Relaxed point defects in W2TeSe3 (R3m)

Each is one defect in a periodic cell, named by the atoms that it adds and removes. Nearby atoms may have rearranged, and its site needn't be the most stable one. Unless it was free, the lattice is the bulk crystal's, which may come from another functional.

One Se vacancy (Se23Te8W16, charge -2), relaxed in r2SCAN+rVV10:
47
Lattice="-6.7179 -3.8786 6.7748 0 7.7572 6.7748 -6.7179 3.8786 -6.7748" pbc="T T T"
Te -6.723 3.929 -5.01
Se -5.033 2.908 -1.661
Se -6.745 5.821 -1.676
Se -8.476 2.863 -1.632
W -3.343 1.95 -0.013
W -6.717 1.975 -0.002
W -8.3 4.757 0.005
W -5.113 4.831 -0.009
W -6.729 7.763 -0.027
W -10.072 1.972 0.146
Se -3.341 -0.017 1.593
Se -5.021 2.897 1.641
Se -8.408 8.719 1.609
Se -5.062 8.736 1.639
Se -10.048 -0.015 1.681
Se -8.347 2.893 1.706
Se -1.682 2.898 1.665
Te -10.138 5.769 1.743
Se -6.737 5.841 1.656
Te -6.674 -0.031 1.818
Se -11.7 2.875 1.825
Te -3.395 5.834 1.837
Te -6.724 7.758 4.916
Te -3.472 1.744 5.016
Te -10.089 1.935 4.951
Se -8.352 -0.921 5.119
Se -6.75 1.887 5.092
Se -8.399 4.84 5.105
Se -5.057 4.803 5.076
Se -1.658 4.82 5.053
Se -11.771 4.869 5.105
Se -3.336 7.785 5.082
Se -10.09 7.873 5.158
W -3.351 3.919 6.714
W -4.982 6.742 6.717
W -1.709 6.745 6.716
W -6.613 -1.674 6.808
W -5.305 0.747 6.817
W -8.369 0.968 6.801
W -10.092 3.941 6.76
W -6.726 3.858 6.758
W -11.675 6.773 6.768
W -8.435 6.765 6.766
Se -8.388 4.841 8.411
Se -5.021 4.827 8.37
Se -6.728 1.961 8.465
Te -6.633 4.041 11.752

One W vacancy (Se24Te8W15, charge -4), loosely relaxed in r2SCAN+rVV10:
47
Lattice="-6.7179 -3.8786 6.7748 0 7.7572 6.7748 -6.7179 3.8786 -6.7748" pbc="T T T"
Te -6.735 3.89 -4.962
Se -6.72 5.846 -1.707
Se -8.424 2.918 -1.644
Se -5.023 2.898 -1.639
W -3.394 1.793 -0.003
W -10.112 1.972 0.009
W -6.721 2.006 0
W -5.194 4.828 -0.007
W -8.338 4.872 -0.006
W -6.688 7.736 -0.001
Te -3.101 5.686 1.516
Se -10.104 0.008 1.636
Se -5.026 2.905 1.633
Se -1.763 2.863 1.607
Se -8.374 8.721 1.629
Se -3.352 -0.053 1.696
Se -11.784 2.92 1.673
Se -8.416 2.926 1.651
Se -6.719 5.837 1.699
Se -5.056 8.699 1.7
Te -6.72 0.01 1.832
Te -10.093 5.839 1.823
Te -3.38 1.948 4.939
Te -6.728 7.767 4.95
Se -3.358 7.717 5.048
Se -5.058 -0.959 5.11
Se -11.775 4.804 5.065
Se -8.373 4.844 5.133
Se -1.645 4.831 5.115
Se -4.998 4.881 5.067
Se -10.095 7.777 5.143
Se -8.478 -1.011 5.158
Se -6.743 2.023 5.201
Te -9.803 1.785 5.269
W -6.714 -1.881 6.77
W -5.078 0.934 6.779
W -10.129 4.039 6.773
W -6.614 3.996 6.778
W -3.359 3.957 6.759
W -11.747 6.708 6.763
W -8.443 6.756 6.778
W -4.944 6.755 6.761
W -1.743 6.767 6.752
Se -6.714 2.039 8.389
Se -8.381 4.849 8.419
Se -4.983 4.889 8.459
Te -6.727 3.896 11.709

One interstitial Se atom (Se25Te8W16, charge -2), relaxed in r2SCAN+rVV10:
49
Lattice="-6.7179 -3.8786 6.7748 0 7.7572 6.7748 -6.7179 3.8786 -6.7748" pbc="T T T"
Te -6.716 3.881 -4.98
Se -8.44 2.882 -1.766
Se -4.994 2.883 -1.767
Se -6.717 5.87 -1.776
W -10.129 1.914 -0.1
W -3.303 1.915 -0.099
W -6.716 1.976 -0.127
W -8.349 4.832 -0.124
W -5.082 4.833 -0.126
W -6.715 7.804 -0.101
Se -8.42 2.89 1.487
Se -5.013 2.891 1.485
Se -6.716 5.834 1.504
Se -10.113 0.052 1.657
Se -3.321 0.053 1.658
Se -11.732 2.854 1.659
Se -1.701 2.855 1.659
Se -8.332 8.726 1.657
Se -5.1 8.726 1.656
Te -6.716 0.104 1.865
Te -9.987 5.768 1.852
Te -3.445 5.769 1.852
Se -6.717 3.879 3.314
Te -9.996 1.985 4.938
Te -3.436 1.984 4.942
Te -6.717 7.661 4.935
Se -8.373 -0.927 5.087
Se -5.061 -0.927 5.088
Se -11.71 4.85 5.092
Se -1.724 4.85 5.093
Se -10.053 7.717 5.092
Se -3.381 7.717 5.092
Se -6.716 1.964 5.31
Se -8.378 4.843 5.311
Se -5.056 4.843 5.31
W -6.716 -1.864 6.751
W -11.691 6.748 6.758
W -1.743 6.748 6.759
W -8.363 0.919 6.854
W -5.07 0.918 6.855
W -10.103 3.936 6.854
W -3.331 3.937 6.856
W -8.455 6.793 6.858
W -4.978 6.792 6.859
W -6.715 3.889 6.982
Se -6.717 1.876 8.556
Se -8.449 4.884 8.56
Se -4.983 4.885 8.562
Te -6.718 3.874 11.718

One interstitial Se atom (Se25Te8W16, charge -1, atomic moments summing to 0.8 μB), loosely relaxed in r2SCAN+rVV10:
49
Lattice="-6.7179 -3.8786 6.7748 0 7.7572 6.7748 -6.7179 3.8786 -6.7748" pbc="T T T"
Te -6.716 3.904 -4.97
Se -8.442 2.87 -1.773
Se -4.991 2.87 -1.773
Se -6.716 5.859 -1.732
W -10.142 1.913 -0.112
W -3.29 1.913 -0.11
W -6.716 1.967 -0.129
W -8.377 4.806 -0.123
W -5.054 4.806 -0.123
W -6.715 7.79 -0.036
Se -8.445 2.863 1.473
Se -4.989 2.864 1.473
Se -6.716 5.77 1.509
Se -11.744 2.877 1.627
Se -1.688 2.878 1.628
Se -10.12 0.063 1.661
Se -3.313 0.063 1.662
Se -8.339 8.731 1.691
Se -5.094 8.732 1.691
Te -6.716 0.103 1.874
Te -10.007 5.752 1.855
Te -3.426 5.752 1.855
Se -6.72 3.923 3.318
Te -10.019 2.001 4.921
Te -3.413 2 4.922
Te -6.716 7.654 4.939
Se -8.374 -0.929 5.062
Se -5.06 -0.929 5.062
Se -11.738 4.838 5.126
Se -1.695 4.838 5.127
Se -10.066 7.705 5.099
Se -3.368 7.706 5.1
Se -6.717 2.008 5.269
Se -8.417 4.864 5.329
Se -5.017 4.863 5.328
W -6.717 -1.86 6.726
W -8.374 0.937 6.806
W -5.06 0.938 6.806
W -11.701 6.748 6.777
W -1.731 6.748 6.778
W -10.118 3.924 6.874
W -3.316 3.925 6.874
W -8.46 6.802 6.868
W -4.972 6.801 6.868
W -6.715 3.917 6.967
Se -6.716 1.89 8.503
Se -8.449 4.885 8.563
Se -4.984 4.885 8.564
Te -6.717 3.86 11.717

One interstitial Te atom (Se24Te9W16, charge -2), relaxed in r2SCAN+rVV10:
49
Lattice="-6.7179 -3.8786 6.7748 0 7.7572 6.7748 -6.7179 3.8786 -6.7748" pbc="T T T"
Te -6.716 3.878 -4.996
Se -8.46 2.874 -1.802
Se -4.975 2.875 -1.802
Se -6.716 5.891 -1.818
W -6.716 1.958 -0.179
W -8.36 4.846 -0.174
W -5.071 4.846 -0.175
W -10.162 1.895 -0.127
W -3.273 1.896 -0.124
W -6.715 7.834 -0.133
Se -8.442 2.878 1.403
Se -4.994 2.88 1.405
Se -6.716 5.857 1.429
Se -10.126 0.062 1.666
Se -3.308 0.062 1.668
Se -11.73 2.835 1.669
Se -1.702 2.837 1.668
Se -8.315 8.731 1.66
Se -5.115 8.731 1.659
Te -6.717 0.141 1.882
Te -9.953 5.753 1.868
Te -3.477 5.754 1.867
Te -6.724 3.865 3.332
Te -9.97 1.995 4.922
Te -3.462 1.996 4.926
Te -6.717 7.637 4.917
Se -8.362 -0.912 5.083
Se -5.074 -0.911 5.082
Se -11.691 4.854 5.08
Se -1.743 4.854 5.082
Se -10.047 7.7 5.078
Se -3.388 7.702 5.08
Se -6.715 1.947 5.396
Se -8.384 4.849 5.39
Se -5.049 4.848 5.389
W -6.716 -1.851 6.752
W -11.674 6.741 6.754
W -1.759 6.741 6.756
W -8.385 0.91 6.887
W -5.047 0.908 6.889
W -10.121 3.923 6.877
W -3.312 3.925 6.88
W -8.454 6.822 6.881
W -4.979 6.82 6.882
W -6.714 3.887 7.056
Se -6.716 1.85 8.601
Se -8.471 4.9 8.596
Se -4.96 4.901 8.599
Te -6.718 3.873 11.726

One interstitial Te atom (Se24Te9W16, charge -1, atomic moments summing to 0.8 μB), relaxed in r2SCAN+rVV10:
49
Lattice="-6.7179 -3.8786 6.7748 0 7.7572 6.7748 -6.7179 3.8786 -6.7748" pbc="T T T"
Te -6.717 3.884 -4.978
Se -8.462 2.869 -1.802
Se -4.972 2.87 -1.803
Se -6.716 5.887 -1.801
W -6.715 1.956 -0.182
W -8.371 4.838 -0.177
W -5.06 4.838 -0.177
W -10.162 1.899 -0.121
W -3.271 1.9 -0.12
W -6.716 7.823 -0.1
Se -8.444 2.873 1.399
Se -4.99 2.874 1.401
Se -6.716 5.837 1.424
Se -10.126 0.064 1.669
Se -3.308 0.064 1.669
Se -11.733 2.846 1.662
Se -1.7 2.846 1.661
Se -8.322 8.733 1.673
Se -5.11 8.734 1.673
Te -6.716 0.14 1.877
Te -9.961 5.748 1.866
Te -3.47 5.749 1.866
Te -6.721 3.868 3.354
Te -9.979 1.999 4.917
Te -3.453 1.999 4.921
Te -6.717 7.636 4.92
Se -8.362 -0.923 5.078
Se -5.073 -0.922 5.078
Se -11.709 4.852 5.097
Se -1.725 4.852 5.098
Se -10.057 7.704 5.086
Se -3.377 7.705 5.087
Se -6.716 1.944 5.383
Se -8.414 4.865 5.389
Se -5.02 4.863 5.387
W -6.716 -1.856 6.751
W -11.685 6.746 6.766
W -1.748 6.746 6.767
W -8.393 0.911 6.866
W -5.041 0.911 6.867
W -10.129 3.917 6.881
W -3.305 3.919 6.882
W -8.458 6.826 6.88
W -4.974 6.824 6.88
W -6.715 3.901 7.029
Se -6.716 1.864 8.568
Se -8.466 4.896 8.585
Se -4.966 4.897 8.586
Te -6.718 3.871 11.723

One interstitial W atom (Se24Te8W17, charge +4, atomic moments summing to 1.9 μB), relaxed in r2SCAN+rVV10:
49
Lattice="-6.7179 -3.8786 6.7748 0 7.7572 6.7748 -6.7179 3.8786 -6.7748" pbc="T T T"
Te -6.717 3.879 -4.869
Se -8.419 2.897 -1.577
Se -5.016 2.896 -1.578
Se -6.718 5.844 -1.569
W -6.718 1.974 0.044
W -8.372 4.832 0.045
W -5.062 4.832 0.044
W -10.086 1.938 0.082
W -3.347 1.938 0.082
W -6.717 7.771 0.087
Se -10.062 -0.018 1.701
Se -3.373 -0.017 1.701
Se -11.762 2.93 1.706
Se -8.362 2.927 1.743
Se -5.072 2.927 1.741
Se -1.673 2.93 1.706
Se -6.717 5.778 1.739
Se -8.419 8.722 1.707
Se -5.014 8.721 1.707
Te -6.718 -0.041 1.877
Te -10.113 5.836 1.878
Te -3.322 5.837 1.877
W -6.715 3.87 3.616
Te -10.126 1.909 4.924
Te -3.311 1.91 4.927
Te -6.717 7.817 4.925
Se -6.718 1.853 5.116
Se -8.467 4.889 5.109
Se -4.967 4.89 5.11
Se -8.425 -1.029 5.167
Se -5.01 -1.028 5.168
Se -11.82 4.848 5.166
Se -1.616 4.848 5.167
Se -10.108 7.808 5.17
Se -3.327 7.808 5.17
W -6.716 3.886 6.695
W -6.718 -1.883 6.833
W -8.4 0.93 6.771
W -5.036 0.931 6.772
W -10.11 3.896 6.771
W -3.326 3.897 6.773
W -11.707 6.757 6.832
W -8.424 6.806 6.769
W -5.011 6.805 6.77
W -1.727 6.757 6.832
Se -6.719 1.962 8.369
Se -8.379 4.836 8.372
Se -5.057 4.836 8.374
Te -6.718 3.874 11.762

One interstitial W atom (Se24Te8W17, charge +2), relaxed in r2SCAN+rVV10:
49
Lattice="-6.7179 -3.8786 6.7748 0 7.7572 6.7748 -6.7179 3.8786 -6.7748" pbc="T T T"
Te -6.717 3.883 -4.884
Se -8.424 2.89 -1.612
Se -5.011 2.89 -1.612
Se -6.718 5.853 -1.598
W -6.717 1.969 0.007
W -8.376 4.829 0.006
W -5.059 4.829 0.006
W -10.079 1.941 0.071
W -3.354 1.941 0.07
W -6.717 7.769 0.078
Se -10.07 -0.004 1.701
Se -3.365 -0.005 1.701
Se -11.755 2.919 1.701
Se -8.34 2.937 1.712
Se -5.093 2.935 1.709
Se -1.679 2.918 1.703
Se -6.717 5.752 1.703
Se -8.41 8.721 1.708
Se -5.026 8.723 1.709
Te -6.718 -0.007 1.871
Te -10.084 5.819 1.87
Te -3.351 5.82 1.869
W -6.719 3.877 3.628
Te -10.09 1.932 4.926
Te -3.347 1.932 4.925
Te -6.718 7.771 4.929
Se -6.721 1.915 5.148
Se -8.414 4.857 5.145
Se -5.018 4.862 5.143
Se -8.423 -1.011 5.162
Se -5.012 -1.01 5.163
Se -11.804 4.844 5.164
Se -1.632 4.843 5.165
Se -10.098 7.794 5.169
Se -3.338 7.794 5.171
W -6.717 -1.877 6.821
W -8.391 0.933 6.782
W -5.046 0.935 6.781
W -10.101 3.905 6.784
W -6.713 3.885 6.786
W -3.336 3.905 6.785
W -11.707 6.755 6.826
W -8.427 6.794 6.785
W -5.007 6.793 6.786
W -1.727 6.755 6.826
Se -6.718 1.937 8.414
Se -8.397 4.847 8.419
Se -5.036 4.847 8.423
Te -6.717 3.874 11.761

One interstitial W atom (Se24Te8W17, charge +3, atomic moments summing to 2.7 μB), relaxed in r2SCAN+rVV10:
49
Lattice="-6.7179 -3.8786 6.7748 0 7.7572 6.7748 -6.7179 3.8786 -6.7748" pbc="T T T"
Te -6.718 3.88 -4.874
Se -8.421 2.893 -1.591
Se -5.015 2.892 -1.591
Se -6.718 5.85 -1.583
W -6.718 1.97 0.03
W -8.371 4.829 0.029
W -5.063 4.829 0.028
W -10.088 1.938 0.078
W -3.345 1.937 0.077
W -6.717 7.779 0.082
Se -10.064 -0.014 1.703
Se -3.371 -0.014 1.703
Se -11.762 2.929 1.704
Se -8.36 2.926 1.717
Se -5.074 2.927 1.716
Se -1.673 2.929 1.704
Se -6.716 5.776 1.71
Se -8.418 8.721 1.71
Se -5.016 8.721 1.711
Te -6.718 -0.029 1.883
Te -10.102 5.827 1.879
Te -3.333 5.827 1.879
W -6.718 3.883 3.572
Te -10.11 1.918 4.928
Te -3.325 1.919 4.929
Te -6.718 7.795 4.932
Se -6.718 1.852 5.107
Se -8.477 4.893 5.11
Se -4.958 4.893 5.11
Se -8.424 -1.013 5.169
Se -5.011 -1.013 5.17
Se -11.807 4.843 5.17
Se -1.629 4.843 5.17
Se -10.098 7.799 5.176
Se -3.337 7.798 5.175
W -6.716 3.883 6.726
W -6.718 -1.88 6.829
W -8.396 0.941 6.784
W -5.039 0.941 6.784
W -10.102 3.892 6.789
W -3.333 3.892 6.789
W -11.705 6.754 6.833
W -8.417 6.8 6.788
W -5.017 6.799 6.788
W -1.729 6.754 6.833
Se -6.718 1.968 8.387
Se -8.373 4.831 8.392
Se -5.062 4.831 8.393
Te -6.718 3.873 11.767

One interstitial W atom (Se24Te8W17, charge +1, atomic moments summing to 0.9 μB), relaxed in r2SCAN+rVV10:
49
Lattice="-6.7179 -3.8786 6.7748 0 7.7572 6.7748 -6.7179 3.8786 -6.7748" pbc="T T T"
Te -6.717 3.885 -4.885
Se -8.427 2.885 -1.621
Se -5.008 2.884 -1.621
Se -6.718 5.857 -1.61
W -6.717 1.959 -0.006
W -8.38 4.83 -0.01
W -5.054 4.83 -0.01
W -10.078 1.942 0.077
W -3.355 1.942 0.076
W -6.716 7.768 0.081
Se -10.067 -0.003 1.709
Se -3.367 -0.004 1.708
Se -11.754 2.921 1.707
Se -8.325 2.944 1.696
Se -5.107 2.944 1.694
Se -1.681 2.921 1.708
Se -6.717 5.732 1.687
Se -8.408 8.717 1.716
Se -5.028 8.718 1.716
Te -6.718 0.003 1.886
Te -10.074 5.812 1.875
Te -3.361 5.812 1.873
W -6.718 3.894 3.61
Te -10.075 1.941 4.92
Te -3.361 1.941 4.921
Te -6.718 7.751 4.921
Se -6.719 1.898 5.12
Se -8.433 4.869 5.129
Se -5.001 4.871 5.126
Se -8.424 -1.001 5.169
Se -5.012 -1.001 5.17
Se -11.8 4.841 5.17
Se -1.637 4.84 5.171
Se -10.09 7.789 5.181
Se -3.345 7.788 5.181
W -6.717 -1.869 6.826
W -8.393 0.942 6.791
W -5.042 0.943 6.792
W -10.101 3.897 6.796
W -6.715 3.886 6.77
W -3.336 3.898 6.797
W -11.702 6.75 6.833
W -8.415 6.795 6.8
W -5.019 6.793 6.8
W -1.731 6.751 6.833
Se -6.718 1.956 8.411
Se -8.386 4.838 8.419
Se -5.05 4.838 8.421
Te -6.717 3.875 11.777

Se in place of one W atom (Se25Te8W15, charge +2), relaxed in r2SCAN+rVV10:
48
Lattice="-6.7179 -3.8786 6.7748 0 7.7572 6.7748 -6.7179 3.8786 -6.7748" pbc="T T T"
Te -6.718 3.876 -4.94
Se -8.404 2.908 -1.666
Se -5.033 2.908 -1.665
Se -6.719 5.817 -1.655
W -10.066 1.953 0.012
W -6.719 1.991 0.001
W -3.368 1.954 0.012
W -8.354 4.799 -0.002
W -5.083 4.8 -0.003
W -6.716 7.762 0.006
Se -10.103 0.029 1.656
Se -3.333 0.029 1.656
Se -11.746 2.832 1.691
Se -1.69 2.833 1.692
Se -8.392 2.917 1.676
Se -5.044 2.918 1.676
Se -6.718 5.806 1.656
Se -8.334 8.741 1.696
Se -5.1 8.741 1.697
Te -10.13 5.828 1.778
Te -3.306 5.829 1.775
Te -6.718 0.023 1.874
Te -6.718 7.776 4.909
Te -10.031 1.944 4.981
Te -3.406 1.945 4.983
Se -8.422 -1.058 5.086
Se -5.016 -1.057 5.087
Se -6.719 1.791 5.124
Se -11.834 4.853 5.07
Se -8.566 4.903 5.076
Se -4.87 4.902 5.079
Se -1.604 4.852 5.072
Se -10.096 7.797 5.123
Se -3.342 7.797 5.124
W -6.719 -1.901 6.77
W -8.308 0.781 6.766
W -5.127 0.782 6.767
W -10.222 4.015 6.76
W -3.215 4.014 6.764
Se -6.72 4.635 6.814
W -11.729 6.746 6.765
W -1.707 6.747 6.766
W -8.465 6.835 6.776
W -4.972 6.833 6.776
Se -6.717 1.773 8.426
Se -8.6 4.925 8.486
Se -4.84 4.922 8.486
Te -6.719 3.876 11.695

Se in place of one W atom (Se25Te8W15, charge +4), loosely relaxed in r2SCAN+rVV10:
48
Lattice="-6.7179 -3.8786 6.7748 0 7.7572 6.7748 -6.7179 3.8786 -6.7748" pbc="T T T"
Te -6.73 3.81 -4.828
Se -8.42 2.89 -1.654
Se -5.055 2.893 -1.662
Se -6.81 5.834 -1.654
W -3.551 1.696 0.015
W -10.056 1.947 0.015
W -6.724 1.995 0.003
W -8.482 4.826 -0.004
W -5.202 4.832 -0.013
W -6.725 7.76 0.015
Se -1.688 2.853 1.249
Se -10.084 -0.006 1.646
Se -8.402 8.731 1.635
Se -3.358 -0.076 1.738
Se -11.74 2.908 1.653
Se -8.407 2.902 1.669
Se -5.067 2.91 1.663
Se -6.806 5.811 1.656
Se -5.049 8.74 1.663
Te -6.735 -0.007 1.848
Te -10.06 5.847 1.944
Te -3.528 5.813 1.882
Te -3.318 1.977 4.809
Te -10.252 1.942 4.868
Te -6.729 7.754 4.935
Se -3.355 7.703 5.047
Se -5.006 -0.99 5.114
Se -6.465 2.042 5.078
Se -8.38 4.848 5.095
Se -11.786 4.855 5.12
Se -5.011 4.898 5.113
Se -1.667 4.851 5.147
Se -10.085 7.768 5.139
Se -8.402 -1.009 5.563
W -6.531 -2.143 6.774
W -4.851 0.945 6.751
Se -8.338 1.897 6.755
W -3.367 3.892 6.769
W -10.098 3.967 6.768
W -6.645 3.987 6.784
W -8.452 6.742 6.772
W -11.772 6.781 6.774
W -4.966 6.792 6.776
W -1.709 6.814 6.776
Se -6.464 2.014 8.445
Se -4.999 4.898 8.444
Se -8.394 4.853 8.457
Te -6.729 3.809 11.604

Se in place of one W atom (Se25Te8W15, charge -2), loosely relaxed in r2SCAN+rVV10:
48
Lattice="-6.7179 -3.8786 6.7748 0 7.7572 6.7748 -6.7179 3.8786 -6.7748" pbc="T T T"
Te -6.718 3.872 -4.953
Se -8.408 2.897 -1.651
Se -5.03 2.897 -1.65
Se -6.719 5.843 -1.649
W -10.096 1.931 0.006
W -3.338 1.932 0.006
W -6.718 1.983 0.001
W -8.342 4.815 -0.002
W -5.095 4.816 -0.002
W -6.717 7.808 0.006
Se -10.117 0.031 1.673
Se -3.319 0.031 1.671
Se -11.762 2.858 1.688
Se -8.399 2.903 1.656
Se -5.037 2.903 1.656
Se -1.675 2.859 1.689
Se -6.719 5.83 1.654
Se -8.339 8.745 1.701
Se -5.096 8.745 1.701
Te -6.718 -0.02 1.831
Te -10.114 5.806 1.784
Te -3.324 5.806 1.783
Te -10.046 1.923 4.984
Te -3.394 1.922 4.983
Te -6.719 7.735 4.952
Se -8.405 -1.023 5.086
Se -5.032 -1.024 5.087
Se -6.72 1.855 5.112
Se -11.823 4.855 5.07
Se -8.573 4.868 5.065
Se -4.863 4.866 5.065
Se -1.611 4.854 5.068
Se -10.112 7.795 5.101
Se -3.325 7.796 5.1
W -6.719 -1.886 6.767
W -8.328 0.84 6.772
W -5.111 0.84 6.772
W -10.225 3.974 6.771
W -3.209 3.974 6.77
Se -6.716 4.721 6.787
W -11.712 6.744 6.767
W -1.723 6.743 6.766
W -8.543 6.782 6.775
W -4.893 6.781 6.773
Se -6.718 1.845 8.431
Se -8.601 4.893 8.51
Se -4.833 4.892 8.509
Te -6.719 3.871 11.707

Se in place of one W atom (Se25Te8W15, charge -4), relaxed in r2SCAN+rVV10:
48
Lattice="-6.7179 -3.8786 6.7748 0 7.7572 6.7748 -6.7179 3.8786 -6.7748" pbc="T T T"
Te -6.719 3.859 -4.991
Se -8.416 2.89 -1.651
Se -5.021 2.892 -1.653
Se -6.719 5.835 -1.656
W -10.112 1.889 0
W -3.324 1.894 -0.001
W -6.717 1.998 0.001
W -8.349 4.816 -0.007
W -5.088 4.815 -0.006
W -6.719 7.791 0.007
Se -8.411 2.896 1.648
Se -5.025 2.897 1.649
Se -10.116 0.042 1.743
Se -3.321 0.042 1.739
Se -11.76 2.846 1.689
Se -1.676 2.847 1.69
Se -6.719 5.815 1.657
Se -8.332 8.746 1.714
Se -5.107 8.748 1.714
Te -6.719 -0.026 1.803
Te -10.121 5.805 1.772
Te -3.315 5.806 1.771
Te -10.04 1.948 4.994
Te -3.397 1.945 4.992
Se -8.593 4.866 5.044
Se -4.845 4.865 5.042
Te -6.719 7.72 4.995
Se -10.107 7.798 5.033
Se -3.331 7.799 5.035
Se -8.409 -1.039 5.068
Se -5.028 -1.039 5.07
Se -6.718 1.858 5.121
Se -11.826 4.859 5.073
Se -1.612 4.857 5.071
W -6.719 -1.869 6.765
W -8.325 0.814 6.76
W -5.109 0.816 6.761
W -10.228 3.994 6.786
W -3.206 3.991 6.783
Se -6.714 4.864 6.78
W -11.626 6.753 6.772
W -8.629 6.786 6.783
W -4.81 6.785 6.783
W -1.808 6.75 6.772
Se -6.718 1.842 8.405
Se -8.608 4.883 8.538
Se -4.826 4.882 8.541
Te -6.719 3.849 11.754

Se in place of one W atom (Se25Te8W15, charge -6), relaxed in r2SCAN+rVV10:
48
Lattice="-6.7179 -3.8786 6.7748 0 7.7572 6.7748 -6.7179 3.8786 -6.7748" pbc="T T T"
Te -6.737 3.831 -5.009
Se -6.758 5.853 -1.769
Se -8.405 2.924 -1.615
Se -4.969 2.865 -1.597
W -3.306 1.705 0.007
W -10.105 1.893 0.008
W -6.689 1.98 0.005
W -8.33 4.939 -0.013
W -5.278 4.858 -0.017
W -6.671 7.672 -0.002
Se -11.766 2.884 1.644
Se -8.398 2.934 1.619
Se -4.969 2.881 1.587
Se -1.722 2.863 1.623
Se -8.368 8.73 1.623
Se -6.753 5.833 1.746
Se -5.081 8.742 1.685
Te -6.725 -0.057 1.785
Se -10.091 0.028 1.753
Se -3.382 -0.032 1.861
Te -10.051 5.828 1.866
Te -3.584 5.804 1.945
Te -10.288 1.93 4.819
Te -3.343 1.966 4.902
Se -3.382 7.749 4.928
Se -6.463 1.982 4.977
Te -6.721 7.705 5.009
Se -10.086 7.804 5.026
Se -8.448 -1.04 5.131
Se -5.038 -1.002 5.125
Se -11.804 4.858 5.089
Se -5.008 4.87 5.088
Se -8.371 4.806 5.169
Se -1.651 4.853 5.155
W -6.718 -1.883 6.776
W -4.955 0.914 6.77
Se -8.389 2.024 6.766
W -6.535 3.844 6.79
W -10.224 3.904 6.773
W -3.379 3.917 6.779
W -11.592 6.754 6.771
W -8.585 6.784 6.775
W -4.82 6.771 6.778
W -1.939 6.828 6.777
Se -8.389 4.81 8.391
Se -4.992 4.879 8.483
Se -6.448 1.976 8.581
Te -6.746 3.838 11.795

Se in place of one W atom (Se25Te8W15, charge +3, atomic moments summing to 0.7 μB), relaxed in r2SCAN+rVV10:
48
Lattice="-6.7179 -3.8786 6.7748 0 7.7572 6.7748 -6.7179 3.8786 -6.7748" pbc="T T T"
Te -6.718 3.88 -4.947
Se -8.402 2.902 -1.668
Se -5.035 2.901 -1.668
Se -6.719 5.817 -1.661
W -10.075 1.962 0.01
W -6.718 1.99 0.001
W -3.359 1.962 0.009
W -8.347 4.798 -0.008
W -5.089 4.798 -0.008
W -6.716 7.758 0.006
Se -10.109 0.041 1.662
Se -3.328 0.04 1.661
Se -11.759 2.83 1.703
Se -1.678 2.83 1.704
Se -8.394 2.918 1.671
Se -5.042 2.918 1.67
Se -6.717 5.802 1.656
Se -8.332 8.741 1.697
Se -5.102 8.741 1.697
Te -10.108 5.82 1.784
Te -3.327 5.821 1.781
Te -6.718 0.039 1.892
Te -6.719 7.768 4.919
Te -10.057 1.943 4.963
Te -3.379 1.945 4.964
Se -8.421 -1.07 5.054
Se -5.016 -1.07 5.055
Se -11.834 4.854 5.072
Se -8.567 4.9 5.089
Se -4.87 4.897 5.092
Se -1.604 4.853 5.074
Se -10.088 7.798 5.127
Se -3.349 7.797 5.128
Se -6.718 1.819 5.228
W -6.719 -1.885 6.758
W -8.371 0.736 6.752
W -5.064 0.738 6.752
W -10.227 4.007 6.762
W -3.211 4.006 6.766
Se -6.72 4.698 6.838
W -11.724 6.749 6.767
W -1.712 6.749 6.768
W -8.47 6.839 6.792
W -4.968 6.837 6.792
Se -6.717 1.797 8.293
Se -8.615 4.923 8.502
Se -4.825 4.92 8.502
Te -6.719 3.869 11.698

Se in place of one W atom (Se25Te8W15, charge +1, atomic moments summing to 0.9 μB), relaxed in r2SCAN+rVV10:
48
Lattice="-6.7179 -3.8786 6.7748 0 7.7572 6.7748 -6.7179 3.8786 -6.7748" pbc="T T T"
Te -6.718 3.87 -4.943
Se -8.41 2.904 -1.654
Se -5.027 2.904 -1.653
Se -6.719 5.828 -1.646
W -10.078 1.935 0.012
W -3.356 1.935 0.012
W -6.719 1.994 0.001
W -8.36 4.813 -0.002
W -5.076 4.813 -0.003
W -6.717 7.777 0.005
Se -6.718 5.817 1.646
Se -10.11 0.026 1.668
Se -3.326 0.026 1.668
Se -11.749 2.839 1.686
Se -1.687 2.84 1.687
Se -8.398 2.913 1.664
Se -5.038 2.914 1.664
Se -8.338 8.741 1.694
Se -5.096 8.741 1.695
Te -10.123 5.819 1.79
Te -3.314 5.821 1.788
Te -6.718 0.013 1.856
Te -6.718 7.768 4.928
Te -10.037 1.937 4.971
Te -3.401 1.937 4.972
Se -8.417 -1.049 5.093
Se -5.02 -1.049 5.094
Se -6.719 1.813 5.138
Se -11.828 4.853 5.073
Se -8.573 4.898 5.076
Se -4.863 4.896 5.078
Se -1.61 4.852 5.074
Se -10.104 7.796 5.111
Se -3.333 7.796 5.111
W -6.719 -1.904 6.772
W -8.32 0.81 6.768
W -5.116 0.811 6.768
W -10.218 3.991 6.764
W -3.218 3.989 6.767
Se -6.719 4.671 6.8
W -11.718 6.744 6.766
W -1.718 6.745 6.766
W -8.499 6.822 6.775
W -4.937 6.82 6.775
Se -6.718 1.8 8.413
Se -8.601 4.913 8.483
Se -4.837 4.911 8.483
Te -6.719 3.872 11.702
